Relaxed structures from a DFT study of these cases:
- bulk wurtzite AlN; stress-free
- bulk AlB2-type TiB2; stress-free
- a shorted capacitor of wurtzite AlN (0001) between B-ended TiB2(0001) electrodes; 8 cation planes thick, AlB2-type TiB2 strained to fit the film, abrupt single-domain model

They can include metastable forms, forms that only their symmetry keeps from distorting, and reference structures, such as a clean host or a free molecule. Many lattices were held, and may come from another functional. Learned potentials proposed many of the starting structures, and made any amorphous part.

A periodic stack of film and electrode (8 Al, 8 B, 8 N and 3 Ti atoms), relaxed in r2SCAN+rVV10 with its third lattice vector free:
27
Lattice="3.1007 0 0 -1.5503 2.6853 0 -1.5727 0.8932 31.5295" pbc="T T T"
N -1.557 2.686 1.855
Al 1.543 0.896 2.463
N 1.543 0.894 4.348
Al -1.558 2.684 4.953
N -1.559 2.685 6.839
Al 1.541 0.895 7.443
N 1.541 0.894 9.329
Al -1.559 2.684 9.934
N -1.561 2.685 11.82
Al 1.54 0.895 12.426
N 1.541 0.896 14.312
Al -1.559 2.686 14.917
N -1.556 2.686 16.802
Al 1.546 0.896 17.418
B 1.536 0.895 19.647
B -0.02 1.788 19.638
Ti -1.569 2.684 21.199
B 1.532 0.894 22.779
B -0.018 1.787 22.78
Ti -1.568 2.682 24.365
B 1.53 0.894 25.944
B -0.02 1.788 25.967
Ti -1.575 2.684 27.623
B 1.528 0.896 28.828
B -0.02 1.792 29.316
N -0.028 1.79 30.919
Al 1.523 0.895 31.497
